Relaxed structures: Fm-3m Yb(100) on P4/nmm SrHCl(001)

5 cells of Yb(100) on 4 of SrHCl(001), with [031] along [100]; the film is strained by −3.4% and −3.4% in the plane and +4.9% along its normal. The learned potential PET-MAD placed the film on the substrate, for up to three pairs of terminations. DFT then relaxed up to 6 Å on each side of the interface, with the rest of the substrate held and the rest of the film rigid, and the same atoms of each slab alone.

The interface (Cl24H24Sr24Yb25), relaxed in r2SCAN+rVV10:
97
Lattice="8.1691 0 0 0 8.1691 0 0 0 48" pbc="T T F"
Cl 2.045 0.005 7.267
Cl 6.129 0.005 7.267
Cl 2.045 4.089 7.267
Cl 6.129 4.089 7.267
Sr 0.003 2.046 8.38
Sr 4.088 2.046 8.38
Sr 0.003 6.13 8.38
Sr 4.088 6.13 8.38
H 0.001 0.001 9.785
H 4.085 0.001 9.785
H 2.04 2.044 9.784
H 6.125 2.044 9.784
H 0.001 4.086 9.785
H 4.085 4.086 9.785
H 2.04 6.129 9.784
H 6.125 6.129 9.784
Sr 2.041 0.002 11.18
Sr 6.126 0.002 11.18
Sr 2.041 4.087 11.18
Sr 6.126 4.087 11.18
Cl 0 2.042 12.232
Cl 4.085 2.042 12.232
Cl 0 6.127 12.232
Cl 4.085 6.127 12.232
Cl 2.042 0 14.288
Cl 6.127 0 14.288
Cl 2.042 4.085 14.288
Cl 6.127 4.085 14.288
Sr 0 2.042 15.322
Sr 4.085 2.042 15.322
Sr 0 6.127 15.322
Sr 4.085 6.127 15.322
H 0 0 16.731
H 4.085 0 16.731
H 2.042 2.042 16.731
H 6.127 2.042 16.731
H 0 4.085 16.731
H 4.085 4.085 16.731
H 2.042 6.127 16.731
H 6.127 6.127 16.731
Sr 2.042 0 18.139
Sr 6.127 0 18.139
Sr 2.042 4.085 18.139
Sr 6.127 4.085 18.139
Cl 0 2.042 19.174
Cl 4.085 2.042 19.174
Cl 0 6.127 19.174
Cl 4.085 6.127 19.174
Cl 2.042 0 21.23
Cl 6.127 0 21.23
Cl 2.042 4.085 21.23
Cl 6.127 4.085 21.23
Sr 4.082 2.033 22.262
Sr 8.161 2.045 22.263
Sr 0.003 6.135 22.262
Sr 4.093 6.123 22.263
H -0.001 0.014 23.672
H 2.028 2.048 23.676
H 6.112 2.04 23.672
H 0.006 4.099 23.677
H 4.079 4.069 23.678
H 2.058 6.12 23.677
H 6.142 6.127 23.673
H 4.086 8.153 23.672
Sr 2.043 0 25.053
Sr 2.043 4.084 25.071
Sr 6.127 4.082 25.054
Sr 6.128 8.167 25.109
Cl 4.033 1.967 26.141
Cl 8.099 2.092 26.137
Cl 4.158 6.074 26.142
Cl 0.053 6.197 26.139
Yb 3.736 0.931 28.89
Yb 7.097 2.385 28.888
Yb 5.188 5.743 28.891
Yb 0.379 7.19 28.889
Yb 2.061 4.058 29.276
Yb 1.243 1.56 31.539
Yb 4.559 3.245 31.541
Yb 7.729 4.876 31.54
Yb 2.874 6.559 31.541
Yb 6.143 8.146 31.464
Yb 3.693 0.792 34.111
Yb 6.961 2.426 34.111
Yb 2.059 4.06 34.111
Yb 5.327 5.694 34.111
Yb 0.425 7.328 34.111
Yb 1.242 1.607 37.064
Yb 4.51 3.241 37.064
Yb 7.778 4.875 37.064
Yb 2.876 6.509 37.064
Yb 6.144 8.143 37.064
Yb 3.694 0.787 39.964
Yb 6.962 2.421 39.964
Yb 2.06 4.054 39.964
Yb 5.328 5.688 39.964
Yb 0.426 7.322 39.964

The strained slab of Fm-3m Yb(100) alone (Yb25), relaxed in r2SCAN+rVV10:
25
Lattice="8.1691 0 0 0 8.1691 0 0 0 25.6" pbc="T T F"
Yb 3.708 0.777 7.604
Yb 6.976 2.411 7.604
Yb 2.075 4.044 7.604
Yb 5.342 5.678 7.604
Yb 0.441 7.312 7.604
Yb 1.257 1.594 10.185
Yb 4.525 3.228 10.185
Yb 7.793 4.862 10.185
Yb 2.891 6.495 10.185
Yb 6.159 8.129 10.185
Yb 3.708 0.778 12.825
Yb 6.976 2.412 12.825
Yb 2.075 4.045 12.825
Yb 5.342 5.679 12.825
Yb 0.441 7.313 12.825
Yb 1.258 1.593 15.777
Yb 4.525 3.227 15.777
Yb 7.793 4.86 15.777
Yb 2.892 6.494 15.777
Yb 6.159 8.128 15.777
Yb 3.709 0.772 18.678
Yb 6.977 2.406 18.678
Yb 2.076 4.04 18.678
Yb 5.343 5.674 18.678
Yb 0.442 7.308 18.678
